Relaxed point defects in Ba2CN2F2 (P-3m1)

Each is one defect in a periodic cell, named by the atoms that it adds and removes. Nearby atoms may have rearranged, and its site needn't be the most stable one. Unless it was free, the lattice is the bulk crystal's, which may come from another functional.

One interstitial N atom (Ba14C7F14N15, charge -2, atomic moments summing to 0.6 μB), loosely relaxed in r2SCAN:
50
Lattice="-4.3494 0 8.6116 -6.5241 -3.7667 -8.6116 -2.1747 -11.3002 0" pbc="T T T"
N -6.521 -3.771 -7.606
Ba -6.601 -8.914 -6.165
Ba -8.736 -12.765 -5.969
F -6.593 -6.562 -5.235
F -4.216 -2.41 -5.173
F -8.737 -10.059 -5.127
N -6.526 -3.771 -4.309
F -6.49 -8.773 -3.489
F -8.633 -12.276 -3.381
F -8.836 -5.126 -3.445
F -4.09 -5.146 -3.333
Ba -10.655 -13.875 -2.682
Ba -4.339 -10.035 -2.554
Ba -6.488 -6.068 -2.639
Ba -4.518 -2.607 -2.591
Ba -8.625 -9.932 -2.453
N -6.477 -11.302 -1.253
N -10.727 -11.339 -1.222
N -4.337 -7.563 -1.236
N -8.68 -7.39 -1.243
N -2.209 -3.804 -1.219
N -6.528 -3.767 -1.01
C -10.812 -11.395 0.008
C -6.482 -11.284 -0.018
C -4.352 -7.534 -0.001
C -8.764 -7.439 -0.013
C -2.218 -3.783 0.015
C -6.557 -3.794 0.221
N -10.896 -11.443 1.239
N -6.49 -11.261 1.216
N -8.849 -7.496 1.218
N -4.366 -7.506 1.234
N -2.224 -3.767 1.25
N -6.579 -3.815 1.454
Ba -6.625 -8.685 2.434
Ba -8.639 -12.558 2.493
Ba -4.366 -5.037 2.551
Ba -2.011 -1.157 2.584
Ba -8.914 -4.956 2.679
F -4.609 -9.924 3.335
F -8.724 -10.038 3.41
F -6.52 -6.286 3.51
F -4.322 -2.513 3.47
F -8.728 -12.554 5.137
F -6.532 -8.782 5.103
F -4.325 -5.027 5.2
Ba -4.418 -2.509 6.115
Ba -6.423 -6.382 6.177
N -6.471 -11.256 7.154
C -6.493 -11.278 8.386

One interstitial Ba atom (Ba15C7F14N14, charge +2), loosely relaxed in r2SCAN:
50
Lattice="-4.3494 0 8.6116 -6.5241 -3.7667 -8.6116 -2.1747 -11.3002 0" pbc="T T T"
C -6.567 -3.794 -8.361
N -6.546 -3.771 -7.122
Ba -8.716 -12.291 -6.318
Ba -6.482 -8.757 -6.07
F -8.715 -9.977 -5.185
F -6.504 -6.24 -5.089
F -4.379 -2.528 -5.12
Ba -6.533 -3.768 -4.308
F -8.713 -12.59 -3.527
F -8.671 -5.011 -3.488
F -4.365 -4.983 -3.542
F -6.516 -8.854 -3.429
Ba -8.737 -10.082 -2.544
Ba -4.347 -10.051 -2.496
Ba -11.103 -13.697 -2.255
Ba -6.508 -6.551 -2.296
Ba -4.125 -2.389 -2.305
N -6.508 -3.765 -1.493
N -10.925 -11.231 -1.237
N -6.539 -11.218 -1.231
N -8.731 -7.616 -1.233
N -4.258 -7.57 -1.23
N -2.083 -3.768 -1.236
C -6.485 -3.743 -0.254
C -6.584 -11.253 0
C -10.88 -11.219 -0.005
C -8.694 -7.618 -0.001
C -4.352 -7.534 -0.001
C -2.121 -3.814 -0.004
N -6.468 -3.723 0.978
N -6.62 -11.299 1.232
N -10.842 -11.221 1.227
N -8.649 -7.607 1.232
N -4.445 -7.499 1.228
N -2.166 -3.849 1.228
Ba -8.467 -5.128 2.243
Ba -2.4 -1.383 2.31
Ba -8.751 -12.542 2.514
Ba -4.362 -5.007 2.489
Ba -6.526 -8.85 2.561
F -6.496 -6.295 3.413
F -4.422 -2.53 3.432
F -8.698 -10.075 3.493
F -4.34 -10.084 3.538
F -4.349 -4.994 5.119
F -8.625 -12.542 5.175
F -6.549 -8.776 5.197
Ba -6.532 -6.22 6.05
Ba -4.297 -2.526 6.092
N -6.584 -11.349 7.63

One interstitial Ba atom (Ba15C7F14N14, charge +1, atomic moments summing to 0.2 μB), relaxed in r2SCAN:
50
Lattice="-4.3494 0 8.6116 -6.5241 -3.7667 -8.6116 -2.1747 -11.3002 0" pbc="T T T"
C -6.603 -3.795 -8.369
N -6.582 -3.793 -7.129
Ba -8.699 -12.32 -6.351
Ba -6.472 -8.738 -6.046
F -8.702 -9.994 -5.203
F -4.369 -2.544 -5.151
F -6.533 -6.239 -5.072
Ba -6.524 -3.767 -4.307
F -8.692 -12.596 -3.542
F -8.679 -4.991 -3.466
F -4.37 -4.974 -3.508
F -6.523 -8.842 -3.411
Ba -8.755 -10.094 -2.568
Ba -4.35 -10.057 -2.473
Ba -6.528 -6.517 -2.261
Ba -4.114 -2.392 -2.268
Ba -11.1 -13.741 -2.146
N -6.471 -3.74 -1.487
N -10.921 -11.205 -1.234
N -6.568 -11.209 -1.23
N -8.747 -7.666 -1.233
N -4.266 -7.57 -1.231
N -2.066 -3.805 -1.238
C -6.449 -3.738 -0.247
C -10.87 -11.184 -0.002
C -6.604 -11.233 0.002
C -8.705 -7.653 -0.001
C -4.35 -7.535 -0.001
C -2.097 -3.835 -0.005
N -6.394 -3.702 0.985
N -6.634 -11.264 1.235
N -10.827 -11.17 1.23
N -8.655 -7.632 1.231
N -4.434 -7.499 1.229
N -2.134 -3.86 1.227
Ba -8.475 -5.093 2.136
Ba -2.417 -1.381 2.268
Ba -8.759 -12.54 2.492
Ba -4.35 -5.007 2.473
Ba -6.509 -8.834 2.57
F -6.522 -6.266 3.39
F -4.419 -2.517 3.443
F -8.691 -10.072 3.508
F -4.332 -10.094 3.507
F -4.361 -4.999 5.102
F -8.633 -12.552 5.169
F -6.531 -8.8 5.214
Ba -6.542 -6.235 6.036
Ba -4.286 -2.531 6.115
N -6.656 -11.364 7.622

F in place of one N atom (Ba14C7F15N13, charge +2), loosely relaxed in r2SCAN:
49
Lattice="-4.3494 0 8.6116 -6.5241 -3.7667 -8.6116 -2.1747 -11.3002 0" pbc="T T T"
F -6.53 -3.762 -7.337
Ba -6.516 -8.68 -6.18
Ba -8.654 -12.283 -6
F -6.55 -6.042 -5.24
F -4.483 -2.571 -5.234
F -8.676 -9.914 -5.107
F -6.562 -8.673 -3.537
F -8.611 -12.449 -3.434
F -8.865 -4.994 -3.334
F -4.293 -5.048 -3.346
Ba -10.713 -13.744 -2.665
Ba -4.48 -9.979 -2.698
Ba -6.541 -6.227 -2.479
Ba -4.325 -2.512 -2.474
Ba -8.674 -9.969 -2.423
N -4.399 -7.621 -1.257
N -10.824 -11.392 -1.245
N -6.445 -11.279 -1.236
N -8.739 -7.455 -1.212
N -2.182 -3.805 -1.216
N -6.557 -3.707 -1.245
C -10.864 -11.322 -0.014
C -6.47 -11.332 -0.004
C -2.182 -11.287 0.01
C -4.35 -7.611 -0.024
C -8.686 -7.448 0.021
C -6.58 -3.754 -0.011
C -2.199 -3.747 0.016
N -6.498 -11.384 1.232
N -10.905 -11.25 1.219
N -4.299 -7.599 1.212
N -6.602 -3.8 1.223
N -8.636 -7.445 1.256
N -2.214 -3.693 1.25
Ba -8.757 -12.561 2.447
Ba -6.49 -8.855 2.449
Ba -4.372 -5.08 2.448
Ba -8.501 -5.133 2.707
Ba -2.396 -1.372 2.667
F -4.126 -10.138 3.286
F -8.734 -10.034 3.341
F -6.435 -6.408 3.542
F -4.487 -2.612 3.461
F -4.365 -5.099 5.141
F -8.664 -12.541 5.155
F -6.484 -8.957 5.157
Ba -4.417 -2.706 6.042
Ba -6.505 -6.375 6.191
N -6.531 -11.282 7.463

F in place of one Ba atom (Ba13C7F15N14, charge -1), relaxed in r2SCAN:
49
Lattice="-4.3494 0 8.6116 -6.5241 -3.7667 -8.6116 -2.1747 -11.3002 0" pbc="T T T"
N -6.571 -4.333 -7.603
F -7.51 -11.64 -6.718
Ba -6.557 -8.726 -6.008
F -6.539 -6.294 -5.065
F -8.722 -9.663 -5.022
F -4.122 -2.64 -5.022
F -8.687 -5.139 -3.455
F -6.483 -8.788 -3.387
F -4.448 -5.017 -3.431
F -8.739 -12.506 -3.115
Ba -10.845 -13.914 -2.666
Ba -8.645 -10.02 -2.547
Ba -4.278 -10.043 -2.463
Ba -4.401 -2.488 -2.482
Ba -6.54 -6.302 -2.403
N -10.998 -11.351 -1.273
N -4.277 -7.56 -1.336
N -6.481 -11.243 -1.222
N -8.722 -7.596 -1.172
N -6.564 -3.812 -1.21
N -2.22 -3.791 -1.236
C -10.912 -11.321 -0.091
C -4.554 -7.424 -0.134
C -6.551 -11.307 0.009
C -6.549 -3.752 0.023
C -2.214 -3.814 -0.001
C -8.738 -7.582 0.064
N -4.86 -7.272 1.039
N -6.62 -11.369 1.24
N -10.65 -11.221 1.163
N -2.209 -3.839 1.231
N -8.756 -7.569 1.295
N -6.535 -3.692 1.255
Ba -6.531 -8.812 2.488
Ba -4.383 -5.073 2.524
Ba -8.756 -4.964 2.496
Ba -2.188 -1.301 2.475
Ba -8.655 -12.616 2.664
F -4.589 -10.236 3.435
F -8.745 -10.066 3.498
F -6.616 -6.264 3.451
F -4.351 -2.569 3.541
F -6.484 -8.737 5.148
F -4.403 -5.074 5.24
F -8.664 -12.574 5.275
Ba -6.647 -6.22 6.027
Ba -4.342 -2.558 6.194
N -6.439 -11.27 7.234
C -4.33 -0.252 8.44

F in place of one Ba atom (Ba13C7F15N14, charge -3), loosely relaxed in r2SCAN:
49
Lattice="-4.3494 0 8.6116 -6.5241 -3.7667 -8.6116 -2.1747 -11.3002 0" pbc="T T T"
N -6.551 -4.49 -7.593
Ba -6.66 -8.829 -5.99
F -8.749 -10.251 -5.252
F -6.359 -6.305 -5.14
F -4.161 -2.683 -5.111
F -8.706 -7.589 -4.27
F -6.397 -8.974 -3.388
F -4.416 -5.099 -3.436
F -8.636 -4.964 -3.372
F -8.648 -12.59 -3.207
Ba -8.715 -10.048 -2.668
Ba -10.818 -13.797 -2.558
Ba -6.634 -6.445 -2.562
Ba -4.368 -2.566 -2.55
Ba -4.271 -10.163 -2.456
N -10.945 -11.3 -1.371
N -4.375 -7.665 -1.335
N -6.497 -3.921 -1.252
N -2.136 -3.776 -1.337
N -6.495 -11.356 -1.237
N -8.726 -7.649 -1.113
C -10.692 -11.142 -0.169
C -10.845 -4.157 -0.159
C -4.646 -7.446 -0.145
C -2.175 -3.823 -0.105
C -6.493 -11.382 -0.002
C -6.484 -3.843 -0.019
C -8.733 -7.647 0.123
N -10.423 -10.976 1.013
N -4.939 -7.217 1.02
N -2.219 -3.874 1.125
N -6.487 -11.407 1.231
N -6.476 -3.76 1.212
N -8.736 -7.642 1.352
Ba -8.782 -12.544 2.479
Ba -6.503 -8.876 2.518
Ba -8.655 -5.067 2.474
Ba -4.266 -5.069 2.6
Ba -2.151 -1.446 2.629
F -4.496 -2.508 3.387
F -4.561 -10.272 3.496
F -8.692 -10.084 3.524
F -6.539 -6.34 3.511
F -8.662 -12.63 5.161
F -6.537 -8.821 5.163
F -4.51 -5.154 5.199
Ba -4.21 -2.634 5.992
Ba -6.612 -6.351 6.142
N -6.436 -11.378 7.254

F in place of one Ba atom (Ba13C7F15N14, charge -2, atomic moments summing to 0.7 μB), loosely relaxed in r2SCAN:
49
Lattice="-4.3494 0 8.6116 -6.5241 -3.7667 -8.6116 -2.1747 -11.3002 0" pbc="T T T"
N -6.543 -4.476 -7.586
Ba -6.67 -8.787 -5.974
F -8.723 -10.235 -5.265
F -6.381 -6.279 -5.147
F -4.128 -2.701 -5.099
F -8.701 -7.584 -4.251
F -6.383 -8.951 -3.381
F -4.42 -5.107 -3.43
F -8.671 -4.967 -3.381
F -8.652 -12.573 -3.174
Ba -8.674 -10.041 -2.693
Ba -10.799 -13.815 -2.599
Ba -6.656 -6.423 -2.577
Ba -4.281 -10.175 -2.478
Ba -4.363 -2.562 -2.547
N -10.96 -11.307 -1.339
N -4.371 -7.659 -1.322
N -6.511 -3.912 -1.265
N -2.135 -3.794 -1.329
N -6.486 -11.343 -1.242
N -8.729 -7.655 -1.126
C -10.83 -4.149 -0.151
C -10.688 -11.133 -0.147
C -4.653 -7.447 -0.137
C -2.171 -3.823 -0.097
C -6.501 -11.373 -0.009
C -6.492 -3.852 -0.033
C -8.74 -7.657 0.108
N -10.403 -10.955 1.03
N -4.954 -7.228 1.028
N -2.212 -3.856 1.134
N -6.511 -11.404 1.226
N -6.478 -3.787 1.2
N -8.747 -7.655 1.339
Ba -8.757 -12.578 2.501
Ba -6.53 -8.897 2.527
Ba -8.643 -5.065 2.494
Ba -4.255 -5.064 2.585
Ba -2.172 -1.439 2.609
F -4.491 -2.522 3.394
F -4.573 -10.276 3.478
F -8.707 -10.104 3.518
F -6.544 -6.347 3.5
F -8.642 -12.632 5.174
F -6.529 -8.821 5.181
F -4.489 -5.178 5.201
Ba -4.224 -2.66 5.989
Ba -6.631 -6.326 6.106
N -6.416 -11.373 7.264

F in place of one C atom (Ba14C6F15N14, charge -1), loosely relaxed in r2SCAN:
49
Lattice="-4.3494 0 8.6116 -6.5241 -3.7667 -8.6116 -2.1747 -11.3002 0" pbc="T T T"
N -6.532 -3.624 -7.197
Ba -8.716 -12.588 -6.159
Ba -6.517 -8.795 -6.093
F -8.704 -10.019 -5.168
F -6.513 -6.326 -5.174
F -4.318 -2.486 -5.133
F -8.684 -12.553 -3.469
F -6.539 -8.795 -3.453
F -8.653 -5.034 -3.508
F -4.357 -5.009 -3.502
Ba -8.702 -10.06 -2.527
Ba -6.525 -6.283 -2.543
Ba -4.351 -2.499 -2.524
Ba -10.91 -13.823 -2.441
Ba -4.323 -10.063 -2.401
N -10.873 -11.253 -1.238
N -6.573 -11.306 -1.227
N -8.683 -7.54 -1.246
N -4.362 -7.475 -1.228
N -6.506 -3.788 -1.238
N -2.198 -3.77 -1.236
C -10.865 -11.264 -0.004
C -6.567 -11.287 0.007
C -8.693 -7.547 -0.011
C -4.373 -7.481 0.007
F -10.626 -4.47 0.038
C -6.498 -3.761 -0.004
C -2.183 -3.775 -0.002
N -10.854 -11.274 1.231
N -6.561 -11.269 1.242
N -8.705 -7.553 1.224
N -4.386 -7.485 1.241
N -2.169 -3.78 1.233
N -6.492 -3.734 1.23
Ba -8.748 -4.961 2.423
Ba -2.134 -1.218 2.44
Ba -8.711 -12.544 2.53
Ba -6.52 -8.769 2.532
Ba -4.353 -4.991 2.514
F -8.69 -10.034 3.492
F -4.398 -10.029 3.503
F -6.524 -6.261 3.462
F -4.372 -2.494 3.481
F -8.74 -12.559 5.141
F -4.352 -5.04 5.148
F -6.538 -8.76 5.164
Ba -6.534 -6.264 6.099
Ba -4.357 -2.453 6.14
N -6.575 -11.267 7.215

F in place of one C atom (Ba14C6F15N14, charge -3), loosely relaxed in r2SCAN:
49
Lattice="-4.3494 0 8.6116 -6.5241 -3.7667 -8.6116 -2.1747 -11.3002 0" pbc="T T T"
N -6.487 -3.72 -6.727
Ba -8.704 -12.723 -6.13
Ba -6.527 -8.848 -6.071
F -8.712 -9.921 -5.085
F -6.464 -6.488 -5.111
F -4.172 -2.381 -5.072
F -8.63 -5.083 -3.515
F -8.746 -12.566 -3.39
F -6.523 -8.841 -3.414
F -4.337 -5.006 -3.444
Ba -6.508 -6.272 -2.575
Ba -10.983 -13.884 -2.472
Ba -8.721 -10.073 -2.512
Ba -4.38 -2.503 -2.532
Ba -4.287 -10.073 -2.385
N -10.907 -11.275 -1.253
N -8.646 -7.558 -1.264
N -6.521 -3.803 -1.265
N -2.225 -3.78 -1.259
N -6.605 -11.319 -1.246
N -4.346 -7.47 -1.237
F -1.128 -0.668 -0.851
C -10.841 -11.29 -0.019
C -6.586 -11.248 -0.013
C -8.701 -7.582 -0.03
C -4.388 -7.463 -0.002
C -2.179 -3.826 -0.026
C -6.466 -3.738 -0.033
N -10.772 -11.297 1.211
N -6.569 -11.176 1.216
N -8.754 -7.607 1.2
N -4.431 -7.454 1.229
N -2.136 -3.877 1.205
N -6.405 -3.673 1.196
Ba -8.839 -4.893 2.414
Ba -1.972 -1.141 2.364
Ba -8.631 -12.525 2.539
Ba -6.558 -8.713 2.531
Ba -4.332 -4.974 2.548
F -8.688 -10.029 3.511
F -4.557 -9.947 3.534
F -6.415 -6.264 3.503
F -4.425 -2.547 3.53
F -8.737 -12.539 5.156
F -6.607 -8.668 5.15
F -4.34 -5.018 5.198
Ba -6.534 -6.239 6.089
Ba -4.329 -2.419 6.163
N -6.409 -11.232 7.047

F in place of one C atom (Ba14C6F15N14, charge -2, atomic moments summing to 0.7 μB), loosely relaxed in r2SCAN:
49
Lattice="-4.3494 0 8.6116 -6.5241 -3.7667 -8.6116 -2.1747 -11.3002 0" pbc="T T T"
F -6.605 -5.082 -7.813
N -6.589 -3.66 -7.085
Ba -8.722 -12.693 -6.199
Ba -6.534 -8.803 -6.13
F -8.71 -10.077 -5.207
F -6.477 -6.367 -5.157
F -4.288 -2.482 -5.155
F -8.658 -12.529 -3.501
F -6.559 -8.784 -3.496
F -8.574 -5.069 -3.529
F -4.354 -4.987 -3.517
Ba -8.692 -10.051 -2.559
Ba -6.502 -6.27 -2.559
Ba -10.944 -13.806 -2.502
Ba -4.377 -2.497 -2.542
Ba -4.251 -10.038 -2.434
N -8.63 -7.554 -1.262
N -6.559 -11.3 -1.235
N -10.871 -11.194 -1.242
N -4.327 -7.431 -1.23
N -6.496 -3.788 -1.245
N -2.219 -3.709 -1.221
C -10.854 -11.257 -0.009
C -6.56 -11.278 -0.001
C -8.666 -7.577 -0.029
C -4.355 -7.456 0.003
C -2.215 -3.766 0.012
C -6.481 -3.747 -0.012
N -10.837 -11.313 1.224
N -6.56 -11.256 1.233
N -8.701 -7.6 1.204
N -4.384 -7.479 1.237
N -2.211 -3.825 1.244
N -6.465 -3.707 1.222
Ba -8.791 -4.96 2.365
Ba -6.537 -8.746 2.514
Ba -4.356 -4.988 2.531
Ba -2.137 -1.216 2.472
Ba -8.676 -12.531 2.557
F -6.536 -6.199 3.421
F -8.703 -10.017 3.469
F -4.454 -9.981 3.469
F -4.374 -2.507 3.51
F -6.573 -8.591 5.084
F -4.32 -5.017 5.142
F -8.789 -12.564 5.16
Ba -6.517 -6.188 6.077
Ba -4.311 -2.326 6.232
N -6.408 -11.151 6.886

F in place of one C atom (Ba14C6F15N14, charge -4, atomic moments summing to 0.7 μB), relaxed in r2SCAN:
49
Lattice="-4.3494 0 8.6116 -6.5241 -3.7667 -8.6116 -2.1747 -11.3002 0" pbc="T T T"
N -9.152 -14.541 -7.413
Ba -6.551 -8.721 -6.223
Ba -8.8 -12.529 -6.025
F -6.403 -6.163 -5.494
F -8.778 -9.919 -5.24
F -4.323 -2.409 -5.107
F -6.717 -8.604 -3.691
F -8.513 -5.092 -3.689
F -8.517 -12.554 -3.364
F -4.173 -4.909 -3.289
Ba -6.351 -6.227 -2.776
Ba -8.675 -10 -2.63
Ba -10.746 -13.949 -2.442
Ba -4.078 -2.394 -2.336
N -8.427 -7.557 -1.355
N -6.241 -3.833 -1.265
N -10.797 -11.31 -1.246
N -6.81 -11.135 -1.151
Ba -3.66 -10.452 -1.179
N -4.336 -7.463 -1.157
N -1.856 -4.108 -1.192
N -10.045 -4.187 -1.038
F -2.438 -1.446 -0.464
C -8.56 -7.58 -0.129
C -6.36 -3.66 -0.051
C -10.849 -11.303 -0.014
C -2.085 -4.01 0.012
C -6.77 -11.127 0.073
C -4.443 -7.444 0.071
N -8.703 -7.588 1.096
N -10.9 -11.288 1.22
N -2.304 -3.917 1.224
N -6.486 -3.495 1.166
N -6.703 -11.127 1.309
N -4.543 -7.442 1.303
Ba -9.168 -4.617 1.4
Ba -2.183 -1.162 2.179
Ba -4.494 -4.942 2.523
Ba -8.734 -12.444 2.678
Ba -6.643 -8.757 2.694
F -8.838 -9.95 3.378
F -6.513 -6.312 3.506
F -4.403 -2.465 3.475
F -4.503 -9.961 3.564
F -4.371 -5.075 5.116
F -8.512 -12.434 5.285
F -6.536 -8.951 5.393
Ba -6.517 -6.399 6.076
Ba -4.176 -2.451 6.202

N in place of one F atom (Ba14C7F13N15, charge -2), loosely relaxed in r2SCAN:
49
Lattice="-4.3494 0 8.6116 -6.5241 -3.7667 -8.6116 -2.1747 -11.3002 0" pbc="T T T"
N -6.512 -3.823 -7.357
Ba -6.522 -8.796 -6.125
Ba -8.687 -12.561 -5.948
F -8.684 -9.894 -5.238
F -6.516 -6.299 -5.191
F -4.219 -2.598 -5.232
F -6.479 -8.8 -3.501
F -8.687 -5.056 -3.5
F -4.367 -5.064 -3.502
N -8.7 -12.554 -3.43
Ba -10.731 -13.737 -2.561
Ba -8.705 -10.206 -2.572
Ba -6.539 -6.313 -2.552
Ba -4.486 -2.433 -2.584
Ba -4.307 -10.042 -2.525
N -4.344 -7.53 -1.252
N -11.013 -11.228 -1.159
N -6.393 -11.212 -1.185
N -8.703 -7.444 -1.231
N -6.516 -3.927 -1.186
N -2.091 -3.802 -1.238
C -6.468 -11.264 0.04
C -8.699 -7.497 -0.002
C -4.37 -7.513 -0.016
C -6.511 -3.843 0.04
C -2.137 -3.776 -0.009
C -0.031 -0.048 0.02
C -10.917 -11.257 0.068
N -8.695 -7.552 1.235
N -4.4 -7.494 1.215
N -2.184 -3.75 1.227
N -10.814 -11.284 1.3
N -6.544 -11.316 1.275
N -6.508 -3.754 1.274
Ba -8.693 -12.553 2.511
Ba -6.527 -8.781 2.487
Ba -8.701 -5.018 2.485
Ba -4.349 -5.011 2.496
Ba -2.172 -1.266 2.495
F -4.476 -10.12 3.372
F -8.69 -10.024 3.435
F -6.535 -6.276 3.436
F -4.338 -2.511 3.456
F -8.666 -12.528 5.124
F -6.525 -8.746 5.114
F -4.379 -5.005 5.12
Ba -6.529 -6.255 6.087
Ba -4.34 -2.5 6.096
N -6.597 -11.344 7.399

N in place of one F atom (Ba14C7F13N15, charge -1, atomic moments summing to 0.7 μB), loosely relaxed in r2SCAN:
49
Lattice="-4.3494 0 8.6116 -6.5241 -3.7667 -8.6116 -2.1747 -11.3002 0" pbc="T T T"
N -6.513 -3.77 -7.361
Ba -6.521 -8.794 -6.121
Ba -8.696 -12.566 -5.973
F -8.698 -9.922 -5.214
F -6.52 -6.283 -5.165
F -4.242 -2.58 -5.209
N -8.701 -12.556 -3.484
F -6.503 -8.765 -3.468
F -4.336 -5.057 -3.475
F -8.694 -5.046 -3.478
Ba -10.837 -13.793 -2.552
Ba -8.699 -10.085 -2.56
Ba -4.38 -2.484 -2.566
Ba -4.355 -10.045 -2.511
Ba -6.517 -6.268 -2.52
N -10.917 -11.276 -1.188
N -6.484 -11.272 -1.217
N -8.689 -7.46 -1.243
N -4.347 -7.527 -1.236
N -6.517 -3.816 -1.219
N -2.119 -3.8 -1.246
C -10.895 -11.289 0.046
C -6.506 -11.29 0.015
C -8.692 -7.503 -0.011
C -4.348 -7.529 0
C -6.511 -3.796 0.013
C -2.149 -3.778 -0.013
C -0.026 -0.014 0.016
N -8.695 -7.547 1.224
N -4.352 -7.529 1.234
N -6.507 -3.774 1.249
N -2.179 -3.757 1.222
N -10.867 -11.301 1.281
N -6.528 -11.308 1.251
Ba -8.695 -12.553 2.494
Ba -6.524 -8.786 2.491
Ba -8.693 -5.026 2.478
Ba -4.345 -5.023 2.492
Ba -2.169 -1.254 2.481
F -4.459 -10.105 3.4
F -6.519 -6.28 3.449
F -8.691 -10.034 3.456
F -4.339 -2.515 3.452
F -8.667 -12.537 5.137
F -6.547 -8.785 5.141
F -4.369 -5.001 5.137
Ba -6.51 -6.292 6.094
Ba -4.345 -2.501 6.095
N -6.586 -11.329 7.394

N in place of one Ba atom (Ba13C7F14N15, charge +1), loosely relaxed in r2SCAN:
49
Lattice="-4.3494 0 8.6116 -6.5241 -3.7667 -8.6116 -2.1747 -11.3002 0" pbc="T T T"
N -6.58 -4.122 -7.57
N -7.416 -11.778 -7.241
N -8.552 -11.984 -6.626
Ba -6.552 -8.632 -6.086
F -6.585 -6.245 -5.155
F -8.68 -9.629 -5.106
F -4.152 -2.643 -5.067
F -8.722 -5.056 -3.498
F -4.432 -5.09 -3.475
F -6.422 -8.674 -3.417
F -8.838 -12.412 -2.976
Ba -10.908 -13.838 -2.658
Ba -4.336 -10.089 -2.588
Ba -8.635 -9.936 -2.583
Ba -6.625 -6.197 -2.529
Ba -4.453 -2.433 -2.541
N -6.464 -11.178 -1.274
N -6.608 -3.793 -1.276
N -2.26 -3.77 -1.329
N -8.726 -7.494 -1.241
N -11.188 -11.185 -0.966
N -4.036 -7.495 -0.829
C -2.224 -3.785 -0.096
C -6.574 -11.237 -0.046
C -8.717 -7.512 -0.006
C -6.555 -3.759 -0.044
C -11.618 -11.463 0.098
C -3.453 -7.759 0.167
N -2.188 -3.804 1.138
N -6.684 -11.291 1.183
N -8.704 -7.534 1.227
N -6.501 -3.728 1.19
N -3.18 -8.072 1.419
Ba -8.773 -4.936 2.422
Ba -2.227 -1.201 2.412
Ba -8.759 -12.596 2.532
Ba -6.603 -8.852 2.486
Ba -4.313 -4.893 2.502
F -6.444 -6.286 3.24
F -8.787 -10.043 3.356
F -4.675 -10.168 3.454
F -4.425 -2.498 3.457
F -8.708 -12.503 5.148
F -6.619 -8.63 5.148
F -4.383 -4.979 5.154
Ba -6.566 -6.102 5.848
Ba -4.394 -2.443 6.149
N -6.526 -11.142 7.243
C -4.377 -0.091 8.46

N in place of one Ba atom (Ba13C7F14N15, charge -1, atomic moments summing to 1.4 μB), loosely relaxed in r2SCAN:
49
Lattice="-4.3494 0 8.6116 -6.5241 -3.7667 -8.6116 -2.1747 -11.3002 0" pbc="T T T"
N -8.626 -13.618 -7.69
N -6.499 -3.647 -7.244
Ba -6.573 -8.795 -6.096
F -6.54 -6.204 -5.111
F -8.729 -9.743 -5.039
F -4.099 -2.676 -4.995
F -6.497 -8.77 -3.427
F -8.742 -5.054 -3.365
F -8.597 -12.548 -3.279
F -4.363 -5.063 -3.336
Ba -10.73 -13.749 -2.625
Ba -8.688 -10.069 -2.494
Ba -4.389 -10.019 -2.531
Ba -4.336 -2.507 -2.453
Ba -6.535 -6.304 -2.417
N -10.88 -11.362 -1.339
N -4.304 -7.621 -1.324
N -6.449 -11.269 -1.196
N -8.723 -7.55 -1.179
N -6.536 -3.79 -1.198
N -2.143 -3.773 -1.202
C -10.675 -11.204 -0.125
C -4.64 -7.413 -0.149
C -6.482 -11.317 0.038
C -2.118 -10.9 0
C -6.554 -3.759 0.037
C -2.178 -3.739 0.032
C -8.744 -7.509 0.057
N -5.015 -7.181 0.991
N -10.453 -11.033 1.065
N -6.509 -11.366 1.27
N -8.77 -7.465 1.288
N -6.572 -3.725 1.269
N -2.211 -3.706 1.263
Ba -8.771 -12.535 2.527
Ba -6.535 -8.818 2.5
Ba -4.365 -5.06 2.526
Ba -2.255 -1.286 2.612
Ba -8.616 -5.058 2.657
F -4.516 -10.161 3.459
F -8.719 -10.017 3.494
F -4.384 -2.53 3.497
F -6.529 -6.322 3.581
F -8.618 -12.53 5.247
F -6.51 -8.854 5.202
F -4.399 -5.031 5.2
Ba -4.349 -2.617 6.114
Ba -6.511 -6.327 6.209
N -6.466 -11.32 7.455

N in place of one Ba atom (Ba13C7F14N15, charge -5), loosely relaxed in r2SCAN:
49
Lattice="-4.3494 0 8.6116 -6.5241 -3.7667 -8.6116 -2.1747 -11.3002 0" pbc="T T T"
N -6.6 -4.334 -7.551
Ba -6.536 -8.79 -6.112
F -6.375 -6.325 -5.098
F -4.011 -2.562 -5.107
F -8.736 -8.285 -4.739
F -8.634 -12.568 -3.377
F -6.423 -8.915 -3.442
F -8.465 -5.101 -3.436
F -4.385 -4.982 -3.408
Ba -10.88 -13.773 -2.85
Ba -8.794 -10.039 -2.797
Ba -4.344 -2.462 -2.583
Ba -6.426 -6.45 -2.382
Ba -4.241 -9.923 -2.275
N -10.807 -11.419 -1.372
N -6.612 -11.243 -1.38
N -2.116 -3.543 -1.357
N -6.548 -3.75 -1.333
N -8.812 -7.638 -1.241
N -4.453 -7.515 -1.114
C -6.485 -11.37 -0.16
C -10.473 -11.184 -0.203
C -10.797 -4.056 -0.123
C -6.576 -3.712 -0.097
C -2.074 -3.634 -0.127
C -8.761 -7.56 -0.008
C -3.9 -7.301 0.113
N -10.12 -10.933 0.945
N -6.352 -11.502 1.058
N -6.594 -3.682 1.136
N -2.039 -3.735 1.097
N -4.425 -7.912 1.205
N -8.719 -7.474 1.22
Ba -4.332 -5.335 2.339
Ba -6.459 -8.822 2.542
N -3.972 -7.878 2.549
Ba -8.693 -4.933 2.526
Ba -8.535 -12.433 2.578
Ba -2.179 -1.46 2.558
F -4.411 -2.706 3.314
F -6.706 -6.244 3.435
F -8.78 -9.986 3.601
F -6.008 -11.145 3.946
F -8.644 -12.496 5.226
F -4.554 -5.081 5.221
F -6.53 -8.643 5.252
Ba -4.24 -2.508 5.888
Ba -6.642 -6.309 6.455
N -6.298 -11.331 7.285
